Relaxed point defects in W3O8Zn3 (R-3m)

Each is one defect in a periodic cell, named by the atoms that it adds and removes. Nearby atoms may have rearranged, and its site needn't be the most stable one. Unless it was free, the lattice is the bulk crystal's, which may come from another functional.

W in place of one Zn atom (O48W19Zn17, charge +3, atomic moments summing to 0.9 μB), loosely relaxed in r2SCAN:
84
Lattice="-8.6363 -4.9862 0 -8.6363 4.9862 0 -2.8788 -1.6621 -12.9343" pbc="T T T"
Zn -6.005 -3.45 -12.478
Zn -11.798 -3.475 -12.42
Zn -8.917 1.503 -12.421
Zn -11.505 0.015 -11.055
Zn -5.748 0.015 -11.055
Zn -8.622 -4.969 -11.012
O -11.513 -3.321 -10.557
O -5.76 -3.314 -10.605
O -8.641 1.677 -10.558
O -10.114 -5.83 -10.082
O -14.384 -3.26 -10.074
O -8.638 -3.244 -10.09
O -15.773 -0.858 -10.091
O -12.989 -0.848 -10.098
O -10.022 -0.839 -10.075
O -7.238 -0.838 -10.097
O -4.261 -0.84 -10.076
O -11.502 1.732 -10.076
W -11.513 -4.787 -9.06
W -15.984 -2.575 -9.081
W -12.788 -2.577 -9.066
W -10.229 -2.567 -9.08
W -7.028 -2.565 -9.092
W -4.47 -2.571 -9.092
W -14.381 0.198 -9.092
W -8.634 0.204 -9.066
W -9.91 2.409 -9.061
O -8.626 -1.65 -7.99
O -2.879 -1.653 -7.961
O -14.389 -1.644 -7.99
O -12.892 -4.111 -7.801
O -10.119 -4.106 -7.821
O -7.14 -4.113 -7.848
O -17.26 -1.709 -7.821
O -11.509 -1.704 -7.823
O -5.754 -1.718 -7.832
O -13.009 0.876 -7.832
O -10.016 0.876 -7.8
O -7.239 0.872 -7.822
Zn -8.623 -4.969 -6.953
Zn -11.521 0.017 -6.947
Zn -5.753 0.002 -6.949
Zn -14.402 -1.651 -6.095
Zn -2.896 -1.657 -6.061
Zn -8.645 -1.649 -6.095
O -12.925 -2.497 -5.124
O -10.134 -2.485 -5.135
O -7.183 -2.518 -5.131
O -14.423 0.05 -5.13
O -8.643 0.053 -5.124
O -7.236 2.468 -5.134
O -8.661 -4.983 -4.963
O -4.337 -2.485 -5.007
O -11.531 0.033 -4.956
O -5.755 -0.002 -4.959
O -2.884 -0.001 -4.993
O -10.092 2.518 -4.99
W -7.08 -4.071 -3.867
W -10.235 -3.962 -3.896
W -5.852 -1.875 -3.892
W -11.532 -1.801 -3.876
W -13.202 0.885 -3.891
W -9.867 0.892 -3.881
W -7.343 0.913 -3.877
W -4.178 1.008 -3.884
W -8.563 3.117 -3.893
O -8.664 -3.36 -2.859
O -15.891 -0.809 -2.856
O -10.139 -0.771 -2.852
O -5.754 1.604 -2.854
O -12.933 -0.784 -2.849
O -7.164 -0.808 -2.85
O -4.399 -0.809 -2.708
O -11.551 1.614 -2.711
O -1.332 -0.751 -2.639
O -5.817 -3.338 -2.387
O -11.515 -3.241 -2.392
O -8.578 1.649 -2.389
W -2.848 -1.621 -2.07
Zn -14.405 -1.662 -1.799
Zn -8.659 -1.649 -1.801
Zn -11.21 -3.057 -0.459
Zn -5.462 -3.12 -0.466
Zn -8.261 1.82 -0.458

W in place of one Zn atom (O48W19Zn17, charge +1, atomic moments summing to 1.1 μB), loosely relaxed in r2SCAN:
84
Lattice="-8.6363 -4.9862 0 -8.6363 4.9862 0 -2.8788 -1.6621 -12.9343" pbc="T T T"
Zn -5.909 -3.26 -12.492
Zn -11.778 -3.478 -12.435
Zn -8.906 1.575 -12.433
Zn -8.644 -4.981 -11.081
Zn -11.518 0.025 -11.062
Zn -5.754 0.024 -11.096
O -5.757 -3.299 -10.584
O -8.655 1.679 -10.551
O -11.532 -3.324 -10.548
O -10.119 -5.823 -10.064
O -14.394 -3.265 -10.075
O -8.644 -3.258 -10.078
O -15.792 -0.845 -10.073
O -12.995 -0.843 -10.087
O -10.036 -0.838 -10.073
O -7.245 -0.831 -10.078
O -4.273 -0.829 -10.055
O -11.511 1.737 -10.066
W -15.994 -2.568 -9.074
W -12.797 -2.571 -9.063
W -10.238 -2.57 -9.073
W -7.038 -2.566 -9.082
W -4.479 -2.563 -9.074
W -14.394 0.204 -9.086
W -8.642 0.203 -9.063
W -9.917 2.418 -9.05
W -11.517 -4.784 -9.049
O -14.397 -1.638 -7.98
O -8.637 -1.648 -7.976
O -2.883 -1.648 -7.949
O -12.905 -4.103 -7.797
O -10.125 -4.102 -7.805
O -7.142 -4.107 -7.828
O -17.268 -1.706 -7.807
O -11.518 -1.7 -7.819
O -5.764 -1.71 -7.817
O -13.011 0.876 -7.825
O -10.027 0.876 -7.801
O -7.25 0.877 -7.817
Zn -8.625 -4.965 -6.94
Zn -11.525 0.014 -6.928
Zn -5.764 0.011 -6.938
Zn -14.395 -1.631 -6.075
Zn -8.643 -1.64 -6.072
Zn -2.882 -1.653 -6.043
O -12.912 -2.474 -5.121
O -10.128 -2.482 -5.128
O -7.167 -2.508 -5.131
O -2.888 0.034 -5.051
O -14.393 0.072 -5.12
O -8.64 0.064 -5.123
O -10.057 2.501 -5.05
O -7.23 2.481 -5.14
O -8.636 -4.968 -4.973
O -4.338 -2.473 -5.032
O -11.518 0.027 -4.956
O -5.766 0.015 -4.972
W -7.056 -4.056 -3.857
W -10.234 -3.989 -3.896
W -5.828 -1.853 -3.887
W -11.514 -1.805 -3.851
W -13.153 0.915 -3.873
W -9.885 0.916 -3.872
W -7.345 0.933 -3.878
W -4.169 1.004 -3.897
W -8.583 3.14 -3.895
O -8.652 -3.354 -2.87
O -15.873 -0.797 -2.867
O -10.114 -0.78 -2.857
O -7.169 -0.795 -2.857
O -5.754 1.634 -2.869
O -12.923 -0.779 -2.841
O -1.348 -0.771 -2.775
O -4.437 -0.747 -2.753
O -11.511 1.612 -2.763
O -11.517 -3.289 -2.385
O -5.78 -3.312 -2.376
O -8.592 1.674 -2.389
W -2.913 -1.582 -2.03
Zn -14.396 -1.652 -1.806
Zn -8.651 -1.658 -1.795
Zn -8.388 1.854 -0.46
Zn -2.718 1.069 -0.45
Zn -13.866 1.884 -0.443

W in place of one Zn atom (O48W19Zn17, charge -1, atomic moments summing to 2.5 μB), loosely relaxed in r2SCAN:
84
Lattice="-8.6363 -4.9862 0 -8.6363 4.9862 0 -2.8788 -1.6621 -12.9343" pbc="T T T"
Zn -9.4 1.28 -12.459
Zn -12.024 -3.741 -12.446
Zn -5.828 -3.175 -12.371
Zn -11.46 0.027 -11.161
Zn -8.636 -4.982 -11.128
Zn -5.708 0.023 -11.142
O -11.526 -3.348 -10.564
O -8.675 1.648 -10.571
O -5.724 -3.296 -10.503
O -10.102 -5.831 -10.073
O -14.371 -3.266 -10.102
O -8.612 -3.271 -10.062
O -15.773 -0.836 -10.076
O -12.962 -0.83 -10.081
O -10.017 -0.848 -10.082
O -7.203 -0.845 -10.074
O -4.262 -0.851 -10.035
O -11.507 1.72 -10.028
W -15.978 -2.577 -9.104
W -12.781 -2.576 -9.079
W -10.216 -2.579 -9.088
W -14.37 0.192 -9.06
W -8.623 0.191 -9.073
W -9.902 2.404 -9.056
W -11.501 -4.794 -9.05
W -7.018 -2.57 -9.047
W -4.457 -2.573 -9.024
O -14.383 -1.655 -7.98
O -8.625 -1.659 -7.966
O -2.856 -1.649 -7.936
O -12.897 -4.103 -7.81
O -10.109 -4.11 -7.816
O -17.244 -1.715 -7.83
O -11.498 -1.708 -7.836
O -5.75 -1.711 -7.779
O -15.764 0.864 -7.806
O -12.993 0.859 -7.785
O -10 0.858 -7.804
O -7.221 0.873 -7.845
Zn -17.257 0.002 -6.941
Zn -11.493 -0.007 -6.915
Zn -5.753 0.024 -6.915
Zn -14.373 -1.646 -6.056
Zn -8.607 -1.67 -6.043
Zn -11.494 3.33 -6.015
O -12.879 -2.459 -5.127
O -10.106 -2.49 -5.129
O -7.126 -2.523 -5.107
O -8.559 0.034 -5.126
O -14.373 0.059 -5.108
O -2.881 0.08 -5.144
O -10.004 2.438 -5.144
O -7.199 2.453 -5.137
O -17.247 0.006 -4.996
O -11.499 0.001 -4.962
O -5.739 -0.001 -4.965
O -12.949 2.485 -5.037
W -10.221 -4.036 -3.913
W -5.775 -1.857 -3.857
W -15.668 0.914 -3.853
W -13.125 0.897 -3.854
W -9.838 0.893 -3.906
W -7.311 0.929 -3.851
W -4.145 0.984 -3.907
W -8.594 3.119 -3.914
W -11.487 -1.819 -3.849
O -10.1 4.131 -2.97
O -8.637 -3.394 -2.874
O -15.881 -0.815 -2.879
O -10.071 -0.81 -2.863
O -5.727 1.641 -2.867
O -12.907 -0.797 -2.823
O -7.13 -0.82 -2.828
O -4.338 -0.72 -2.837
O -11.423 1.568 -2.832
O -11.496 -3.339 -2.403
O -14.42 1.639 -2.365
O -8.627 1.676 -2.406
Zn -8.624 -1.693 -1.774
W -11.616 3.241 -1.827
Zn -14.405 -1.659 -1.735
Zn -5.1 -2.887 -0.457
Zn -2.755 0.92 -0.484
Zn -9.327 2.269 -0.456

W in place of one Zn atom (O48W19Zn17, charge -3, atomic moments summing to 2.7 μB), loosely relaxed in r2SCAN:
84
Lattice="-8.6363 -4.9862 0 -8.6363 4.9862 0 -2.8788 -1.6621 -12.9343" pbc="T T T"
Zn -12.31 -3.869 -12.496
Zn -9.506 1.222 -12.499
Zn -14.43 1.638 -12.316
Zn -8.692 -5.017 -11.21
Zn -11.453 0.018 -11.171
Zn -5.711 0.048 -11.175
O -11.549 -3.362 -10.562
O -8.686 1.651 -10.559
O -5.73 -3.306 -10.457
O -10.119 -5.84 -10.054
O -14.388 -3.264 -10.072
O -8.613 -3.29 -10.051
O -10.022 -0.856 -10.07
O -15.792 -0.826 -10.051
O -12.969 -0.825 -10.066
O -7.2 -0.845 -10.066
O -4.282 -0.862 -9.999
O -11.526 1.712 -10
W -15.991 -2.569 -9.093
W -12.786 -2.579 -9.074
W -10.224 -2.593 -9.092
W -8.628 0.188 -9.072
W -11.515 -4.798 -9.043
W -7.031 -2.577 -9.034
W -4.47 -2.579 -8.991
W -14.385 0.187 -9.033
W -9.916 2.403 -9.044
O -14.391 -1.66 -7.963
O -8.635 -1.662 -7.963
O -2.865 -1.652 -7.914
O -12.904 -4.099 -7.797
O -10.118 -4.115 -7.814
O -7.144 -4.123 -7.781
O -17.26 -1.717 -7.816
O -11.499 -1.714 -7.835
O -5.77 -1.707 -7.76
O -13.001 0.845 -7.76
O -10.004 0.849 -7.799
O -7.235 0.874 -7.836
Zn -8.638 -4.987 -6.926
Zn -11.489 -0.016 -6.91
Zn -5.761 0.034 -6.91
Zn -14.362 -1.645 -6.034
Zn -8.605 -1.646 -6.033
Zn -11.49 3.335 -5.979
O -2.857 0.103 -5.172
O -9.973 2.455 -5.172
O -12.875 -2.471 -5.12
O -10.111 -2.463 -5.145
O -7.137 -2.518 -5.13
O -14.383 0.062 -5.13
O -8.575 0.053 -5.119
O -7.186 2.444 -5.145
O -12.997 2.465 -5.147
O -17.234 0.019 -5.002
O -11.49 0.011 -4.977
O -5.735 0.013 -4.977
W -10.207 -4.014 -3.919
W -5.755 -1.85 -3.888
W -11.486 -1.814 -3.853
W -15.658 0.93 -3.864
W -13.113 0.923 -3.886
W -9.859 0.929 -3.894
W -7.313 0.93 -3.852
W -4.124 0.965 -3.895
W -8.577 3.134 -3.918
O -4.292 -0.816 -2.95
O -10.03 4.178 -2.988
O -8.619 -3.357 -2.89
O -15.851 -0.803 -2.89
O -10.08 -0.776 -2.868
O -5.709 1.627 -2.868
O -11.485 1.671 -2.949
O -12.905 -0.788 -2.839
O -7.131 -0.813 -2.84
O -11.469 -3.321 -2.413
O -14.362 1.678 -2.395
O -8.61 1.698 -2.409
Zn -8.615 -1.666 -1.73
Zn -14.383 -1.648 -1.729
W -11.46 3.351 -1.721
Zn -4.988 -2.878 -0.434
Zn -2.586 0.716 -0.439
Zn -9.306 2.388 -0.44

W in place of one O atom (O47W19Zn18, charge +2), loosely relaxed in r2SCAN:
84
Lattice="-8.6363 -4.9862 0 -8.6363 4.9862 0 -2.8788 -1.6621 -12.9343" pbc="T T T"
Zn -6.04 -3.487 -12.458
Zn -8.92 1.495 -12.459
Zn -11.59 -3.556 -12.429
Zn -8.674 -4.947 -11.093
Zn -5.79 -0.008 -11.113
Zn -11.525 0.056 -11.111
O -5.818 -3.307 -10.569
O -8.69 1.696 -10.574
O -11.468 -3.364 -10.532
O -14.399 -3.286 -10.089
O -15.801 -0.844 -10.125
O -12.988 -0.837 -10.099
O -7.294 -0.832 -10.109
O -11.558 1.759 -10.097
O -10.138 -5.791 -10.046
O -8.688 -3.261 -10.042
O -10.116 -0.786 -10.027
O -4.365 -0.818 -10.026
W -12.871 -2.537 -9.155
W -7.067 -2.552 -9.074
W -4.518 -2.566 -9.087
W -16.043 -2.543 -9.087
W -14.455 0.213 -9.071
W -8.673 0.215 -9.083
W -9.955 2.416 -9.075
W -11.536 -4.824 -9.024
W -10.225 -2.551 -9.034
O -2.937 -1.685 -7.971
O -14.428 -1.642 -8.009
O -8.645 -1.596 -7.972
O -7.216 -4.115 -7.843
O -17.311 -1.665 -7.848
O -5.802 -1.71 -7.816
O -13.05 0.87 -7.843
O -10.049 0.9 -7.809
O -7.277 0.899 -7.848
O -12.976 -4.048 -7.7
O -11.617 -1.691 -7.703
Zn -8.972 -4.796 -7.192
Zn -5.896 -0.023 -6.908
Zn -11.555 0.134 -6.906
W -11.264 -3.463 -6.805
Zn -14.383 -1.665 -6.079
Zn -8.491 -1.658 -6.056
Zn -11.439 3.199 -6.054
O -12.75 -2.607 -5.278
O -10.097 -2.604 -5.289
O -2.797 0.077 -5.288
O -7.079 -2.551 -5.129
O -14.311 0.006 -5.125
O -8.56 0.015 -5.113
O -12.931 2.417 -5.124
O -9.967 2.415 -5.124
O -7.161 2.416 -5.132
O -17.22 -0.032 -5.005
O -11.448 -0.039 -4.976
O -5.692 -0.036 -4.98
W -10.12 -4.134 -3.859
W -11.451 -1.867 -3.866
W -5.698 -1.891 -3.891
W -15.608 0.87 -3.911
W -13.048 0.887 -3.88
W -9.849 0.889 -3.876
W -7.29 0.882 -3.88
W -4.11 0.88 -3.865
W -8.558 3.105 -3.92
O -8.601 -3.373 -2.921
O -12.862 -0.908 -2.899
O -10.024 -0.904 -2.921
O -15.847 -0.826 -2.876
O -4.239 -0.837 -2.932
O -11.446 1.533 -2.851
O -5.647 1.611 -2.907
O -10.024 4.141 -2.908
O -7.057 -0.834 -2.845
O -11.435 -3.363 -2.393
O -14.335 1.62 -2.402
O -8.559 1.649 -2.402
Zn -14.368 -1.688 -1.838
Zn -8.553 -1.697 -1.823
Zn -11.469 3.255 -1.838
Zn -11.244 -3.231 -0.485
Zn -5.539 -3.129 -0.492
Zn -8.342 1.843 -0.495

W in place of one O atom (O47W19Zn18, charge +4), loosely relaxed in r2SCAN:
84
Lattice="-8.6363 -4.9862 0 -8.6363 4.9862 0 -2.8788 -1.6621 -12.9343" pbc="T T T"
Zn -11.746 -3.584 -12.45
Zn -6.028 -3.46 -12.461
Zn -8.91 1.49 -12.462
Zn -17.235 0.007 -11.137
Zn -5.78 -0.038 -11.115
Zn -11.461 0.079 -11.141
O -8.679 1.664 -10.555
O -11.621 -3.348 -10.496
O -5.799 -3.302 -10.547
O -15.765 -0.867 -10.105
O -12.948 -0.832 -10.053
O -7.288 -0.848 -10.111
O -11.542 1.76 -10.097
O -10.09 -5.79 -10.034
O -14.377 -3.299 -10.034
O -8.676 -3.304 -10.024
O -10.125 -0.853 -10.018
O -4.316 -0.787 -10.011
W -12.92 -2.469 -9.189
W -16.067 -2.55 -9.06
W -4.499 -2.554 -9.08
W -7.046 -2.539 -9.062
W -8.684 0.175 -9.08
W -9.948 2.372 -9.06
W -11.43 -4.869 -9.039
W -10.173 -2.622 -9.03
W -14.473 0.238 -9.039
O -8.658 -1.661 -7.962
O -2.888 -1.652 -7.963
O -14.427 -1.649 -7.999
O -13.032 0.875 -7.852
O -7.277 0.872 -7.862
O -7.21 -4.104 -7.825
O -12.949 -4.015 -7.771
O -17.314 -1.678 -7.839
O -5.778 -1.695 -7.818
O -10.051 0.865 -7.806
O -11.625 -1.719 -7.735
Zn -8.921 -4.825 -7.09
Zn -5.878 -0.009 -6.904
Zn -11.562 0.122 -6.888
W -11.3 -3.455 -6.79
Zn -14.39 -1.66 -6.041
Zn -8.493 -1.643 -6.025
Zn -11.455 3.187 -6.027
O -12.755 -2.607 -5.302
O -10.13 -2.594 -5.331
O -2.82 0.094 -5.33
O -7.081 -2.549 -5.134
O -14.318 0.02 -5.129
O -8.571 0.029 -5.118
O -12.948 2.42 -5.13
O -9.971 2.418 -5.131
O -7.176 2.417 -5.138
O -17.23 -0.024 -5.023
O -11.457 -0.033 -4.976
O -5.698 -0.023 -4.987
W -10.13 -4.125 -3.868
W -11.465 -1.853 -3.868
W -5.709 -1.881 -3.894
W -15.615 0.877 -3.913
W -13.054 0.895 -3.882
W -9.859 0.899 -3.877
W -7.301 0.888 -3.882
W -4.13 0.886 -3.864
W -8.566 3.11 -3.922
O -8.621 -3.362 -2.936
O -12.872 -0.906 -2.903
O -10.035 -0.903 -2.934
O -15.861 -0.816 -2.88
O -4.242 -0.827 -2.943
O -11.456 1.542 -2.853
O -5.652 1.624 -2.913
O -10.04 4.155 -2.926
O -7.067 -0.825 -2.847
O -11.444 -3.352 -2.392
O -14.342 1.63 -2.408
O -8.567 1.658 -2.405
Zn -14.382 -1.675 -1.85
Zn -8.562 -1.69 -1.841
Zn -11.473 3.27 -1.85
Zn -11.233 -3.16 -0.496
Zn -5.487 -3.159 -0.513
Zn -8.327 1.845 -0.516

W in place of one O atom (O47W19Zn18, charge +6), loosely relaxed in r2SCAN:
84
Lattice="-8.6363 -4.9862 0 -8.6363 4.9862 0 -2.8788 -1.6621 -12.9343" pbc="T T T"
Zn -11.781 -3.487 -12.523
Zn -14.345 1.553 -12.415
Zn -9.028 1.64 -12.416
Zn -8.507 -4.835 -11.145
Zn -5.874 0.149 -11.117
Zn -11.539 0.168 -11.104
O -11.541 -3.236 -10.639
O -5.655 -3.218 -10.451
O -8.777 1.772 -10.459
O -10.062 -5.728 -10.161
O -4.338 -0.745 -10.124
O -14.47 -3.172 -10.025
O -8.573 -3.166 -10.036
O -15.737 -0.682 -9.966
O -12.967 -0.733 -10.018
O -10.086 -0.723 -10.036
O -7.307 -0.674 -9.974
O -11.527 1.812 -9.93
W -11.504 -4.795 -9.196
W -10.232 -2.477 -9.168
W -12.817 -2.486 -9.149
W -16.05 -2.46 -9.021
W -7.004 -2.462 -9.012
W -4.408 -2.343 -8.988
W -14.353 0.285 -8.986
W -8.697 0.286 -9.005
W -10.008 2.644 -8.994
O -14.395 -1.582 -7.973
O -8.66 -1.577 -7.977
O -11.519 -1.663 -7.884
O -12.886 -4.016 -7.814
O -10.153 -4.012 -7.83
O -7.093 -3.981 -7.768
O -17.291 -1.568 -7.759
O -7.324 1.004 -7.777
O -5.769 -1.569 -7.75
O -12.924 0.913 -7.658
O -10.131 0.928 -7.675
Zn -8.577 -4.823 -6.923
Zn -5.844 0.171 -6.92
Zn -2.917 -1.001 -6.773
Zn -11.515 -3.044 -6.505
W -11.53 1.403 -6.465
Zn -14.426 -1.687 -6.044
Zn -8.588 -1.684 -6.043
O -7.109 -2.578 -5.172
O -14.378 0.004 -5.155
O -2.88 0.114 -5.231
O -10.126 2.344 -5.243
O -12.881 2.37 -5.234
O -7.258 2.397 -5.172
O -12.901 -2.556 -5.124
O -10.122 -2.555 -5.141
O -8.616 -0.002 -5.132
O -11.499 -0.097 -5.047
O -17.271 -0.019 -5.006
O -5.736 -0.016 -4.996
W -5.707 -1.867 -3.968
W -8.672 3.107 -3.982
W -10.199 -4.119 -3.853
W -13.089 0.799 -3.888
W -9.914 0.816 -3.881
W -15.647 0.88 -3.926
W -7.353 0.889 -3.913
W -11.507 -1.894 -3.806
W -4.18 0.87 -3.831
O -15.931 -0.886 -2.985
O -7.076 -0.902 -2.959
O -4.286 -0.886 -2.962
O -10.086 4.105 -2.977
O -8.619 -3.416 -2.928
O -10.081 -0.868 -2.864
O -11.51 1.548 -2.942
O -5.752 1.576 -2.886
O -12.951 -0.866 -2.848
O -14.32 1.673 -2.467
O -8.666 1.678 -2.452
O -11.491 -3.396 -2.361
Zn -8.55 -1.731 -1.868
Zn -14.487 -1.71 -1.814
Zn -11.495 3.239 -1.842
Zn -5.473 -3.159 -0.528
Zn -11.257 -3.145 -0.472
Zn -8.565 1.991 -0.516

W in place of one O atom (O47W19Zn18, charge -2), loosely relaxed in r2SCAN:
84
Lattice="-8.6363 -4.9862 0 -8.6363 4.9862 0 -2.8788 -1.6621 -12.9343" pbc="T T T"
Zn -14.684 1.486 -12.45
Zn -8.938 1.502 -12.451
Zn -11.746 -3.521 -12.396
Zn -17.237 -0.006 -11.078
Zn -11.504 -0.018 -11.059
Zn -5.718 0.017 -11.075
O -14.383 1.621 -10.575
O -8.601 1.666 -10.581
O -11.447 -3.372 -10.531
O -8.578 -3.277 -10.113
O -18.709 -0.891 -10.127
O -15.747 -0.871 -10.102
O -12.961 -0.858 -10.053
O -7.207 -0.852 -10.097
O -4.302 -0.906 -10.098
O -9.999 -0.797 -10.093
O -11.496 1.698 -10.08
O -14.366 -3.291 -10.05
W -15.947 -2.588 -9.073
W -7.009 -2.605 -9.078
W -14.365 0.16 -9.058
W -8.612 0.183 -9.088
W -13.096 2.389 -9.091
W -9.876 2.398 -9.081
W -11.456 -4.853 -9.035
W -12.741 -2.613 -8.987
W -10.157 -2.606 -9.041
O -8.559 -1.627 -7.97
O -11.502 3.249 -7.97
O -17.25 -1.674 -7.855
O -14.364 -1.675 -7.94
O -5.757 -1.768 -7.811
O -15.813 0.827 -7.85
O -12.999 0.867 -7.799
O -9.975 0.895 -7.807
O -7.245 0.863 -7.805
O -12.959 -4.324 -7.721
O -11.363 -1.57 -7.722
Zn -9.012 -4.773 -7.211
W -11.329 -3.429 -6.875
Zn -5.884 -0.102 -6.86
Zn -11.478 0.166 -6.862
Zn -14.437 -1.648 -6.006
Zn -8.577 -1.634 -6.028
Zn -11.51 3.258 -6.025
O -12.793 -2.591 -5.402
O -10.166 -2.557 -5.322
O -2.876 0.111 -5.323
O -7.14 -2.506 -5.09
O -14.397 0.047 -5.091
O -8.632 0.047 -5.073
O -10.043 2.436 -5.09
O -12.998 2.455 -5.086
O -7.246 2.457 -5.091
O -8.653 -4.982 -4.964
O -11.514 0.004 -4.934
O -5.769 -0.009 -4.932
W -10.238 -4.062 -3.86
W -7.061 -4.066 -3.855
W -11.516 -1.88 -3.879
W -4.135 0.94 -3.873
W -8.652 3.147 -3.863
W -5.752 -1.847 -3.828
W -13.125 0.908 -3.835
W -9.918 0.906 -3.814
W -7.354 0.926 -3.825
O -8.627 -3.376 -2.826
O -15.885 -0.807 -2.848
O -12.924 -0.801 -2.818
O -10.122 -0.805 -2.812
O -7.169 -0.819 -2.807
O -4.373 -0.812 -2.829
O -11.52 1.609 -2.823
O -5.77 1.607 -2.83
O -10.033 4.162 -2.822
O -11.517 -3.315 -2.363
O -14.402 1.651 -2.346
O -8.63 1.684 -2.339
Zn -14.401 -1.667 -1.849
Zn -8.66 -1.68 -1.809
Zn -2.888 -1.656 -1.844
Zn -11.222 -3.122 -0.482
Zn -14.079 1.826 -0.473
Zn -8.35 1.875 -0.454

W in place of one O atom (O47W19Zn18, charge -4, atomic moments summing to 1.5 μB), loosely relaxed in r2SCAN:
84
Lattice="-8.6363 -4.9862 0 -8.6363 4.9862 0 -2.8788 -1.6621 -12.9343" pbc="T T T"
Zn -15.353 -0.04 -12.927
Zn -3.688 -1.53 -12.492
Zn -11.537 -4.049 -12.426
Zn -9.759 1.966 -12.412
W -14.144 1.727 -11.517
Zn -5.591 -0.229 -11.192
Zn -17.145 0.047 -11.125
Zn -11.546 0.06 -11.123
O -11.42 -3.401 -10.51
O -8.64 1.703 -10.538
O -7.258 -0.76 -10.182
O -14.292 -3.416 -10.09
O -8.667 -3.221 -10.143
O -15.735 -0.988 -10.125
O -12.884 -1.023 -10.135
O -10.048 -0.796 -10.09
O -4.017 -0.768 -9.999
O -11.267 1.783 -10.049
O -18.559 -0.793 -9.942
W -6.948 -2.546 -9.317
W -14.295 0.156 -9.326
W -12.98 2.425 -9.217
W -15.88 -2.651 -9.084
W -10.182 -2.538 -9.057
W -8.609 0.204 -9.08
W -12.726 -2.661 -9.047
W -9.77 2.44 -8.959
W -11.346 -4.777 -8.942
O -15.694 0.868 -8.096
O -14.309 -1.772 -7.971
O -5.689 -1.711 -8.023
O -8.63 -1.596 -7.972
O -12.93 0.832 -8.038
O -11.327 3.377 -7.859
O -11.494 -1.688 -7.802
O -7.175 0.782 -7.82
O -9.96 0.872 -7.75
O -12.804 -4.167 -7.725
O -9.969 -4.013 -7.724
O -17.055 -1.721 -7.746
Zn -17.065 0.069 -6.971
Zn -5.701 -0.088 -6.911
Zn -11.53 0.045 -6.927
Zn -14.448 -1.621 -6.051
Zn -2.929 -1.601 -5.967
Zn -8.676 -1.546 -6.038
O -12.982 -2.443 -5.074
O -10.176 -2.408 -5.115
O -7.185 -2.416 -5.109
O -4.429 -2.436 -5.067
O -14.445 0.125 -5.129
O -2.957 0.125 -5.095
O -10.076 2.522 -5.09
O -7.284 2.529 -5.065
O -8.665 -4.914 -5.01
O -11.576 0.096 -4.954
O -8.689 0.128 -5.033
O -5.821 0.056 -4.925
W -10.298 -3.967 -3.883
W -7.094 -3.984 -3.878
W -11.569 -1.779 -3.842
W -5.818 -1.771 -3.793
W -13.182 0.988 -3.83
W -9.982 1.016 -3.802
W -7.415 1.011 -3.786
W -4.201 1.003 -3.819
W -8.697 3.217 -3.849
O -8.688 -3.283 -2.891
O -15.936 -0.711 -2.863
O -1.462 -0.717 -2.879
O -12.996 -0.742 -2.827
O -10.176 -0.731 -2.817
O -7.224 -0.74 -2.797
O -4.39 -0.746 -2.792
O -11.596 1.695 -2.818
O -5.809 1.711 -2.794
O -11.541 -3.248 -2.404
O -5.87 -3.304 -2.336
O -8.738 1.802 -2.31
Zn -14.467 -1.564 -1.711
Zn -8.725 -1.595 -1.732
Zn -2.899 -1.455 -1.587
Zn -15.198 1.013 -0.378
Zn -9.447 2.561 -0.353

W in place of one O atom (O47W19Zn18, charge +3, atomic moments summing to 0.9 μB), loosely relaxed in r2SCAN:
84
Lattice="-8.6363 -4.9862 0 -8.6363 4.9862 0 -2.8788 -1.6621 -12.9343" pbc="T T T"
Zn -6.037 -3.484 -12.46
Zn -8.922 1.495 -12.46
Zn -11.671 -3.553 -12.443
Zn -8.635 -4.973 -11.114
Zn -5.788 -0.024 -11.12
Zn -11.5 0.062 -11.123
O -5.807 -3.304 -10.559
O -8.688 1.679 -10.563
O -11.542 -3.339 -10.52
O -14.39 -3.296 -10.061
O -15.782 -0.858 -10.112
O -12.972 -0.838 -10.074
O -7.292 -0.841 -10.11
O -11.552 1.759 -10.096
O -10.116 -5.789 -10.036
O -8.683 -3.288 -10.032
O -10.123 -0.822 -10.02
O -4.342 -0.797 -10.02
W -12.904 -2.51 -9.171
W -4.508 -2.556 -9.085
W -16.057 -2.547 -9.07
W -7.055 -2.547 -9.069
W -14.462 0.227 -9.054
W -8.68 0.194 -9.081
W -9.953 2.394 -9.067
W -11.483 -4.841 -9.029
W -10.192 -2.592 -9.033
O -2.911 -1.663 -7.967
O -14.43 -1.642 -8.002
O -8.652 -1.633 -7.965
O -7.279 0.884 -7.854
O -7.214 -4.109 -7.835
O -17.315 -1.673 -7.842
O -5.791 -1.702 -7.818
O -13.04 0.877 -7.848
O -10.052 0.882 -7.807
O -12.961 -4.035 -7.727
O -11.624 -1.709 -7.721
Zn -8.944 -4.814 -7.134
Zn -5.887 -0.017 -6.904
Zn -11.56 0.126 -6.898
W -11.281 -3.457 -6.796
Zn -14.383 -1.663 -6.06
Zn -8.488 -1.649 -6.037
Zn -11.446 3.191 -6.039
O -12.75 -2.608 -5.291
O -10.112 -2.598 -5.312
O -2.807 0.086 -5.311
O -7.077 -2.55 -5.132
O -14.312 0.014 -5.129
O -8.562 0.024 -5.116
O -12.937 2.417 -5.127
O -9.966 2.416 -5.128
O -7.166 2.416 -5.135
O -17.222 -0.027 -5.017
O -11.452 -0.036 -4.978
O -5.693 -0.032 -4.983
W -10.123 -4.13 -3.865
W -11.456 -1.86 -3.869
W -5.701 -1.888 -3.892
W -15.608 0.875 -3.912
W -13.051 0.891 -3.88
W -9.854 0.894 -3.878
W -7.292 0.886 -3.881
W -4.118 0.883 -3.865
W -8.56 3.109 -3.922
O -8.609 -3.366 -2.932
O -12.866 -0.909 -2.903
O -10.028 -0.904 -2.931
O -15.852 -0.82 -2.88
O -4.238 -0.833 -2.938
O -11.45 1.537 -2.853
O -5.646 1.618 -2.91
O -10.032 4.149 -2.919
O -7.059 -0.83 -2.847
O -11.437 -3.356 -2.394
O -14.339 1.625 -2.403
O -8.562 1.653 -2.405
Zn -14.375 -1.682 -1.842
Zn -8.555 -1.692 -1.835
Zn -11.47 3.262 -1.842
Zn -11.237 -3.175 -0.493
Zn -5.53 -3.14 -0.499
Zn -8.352 1.833 -0.503
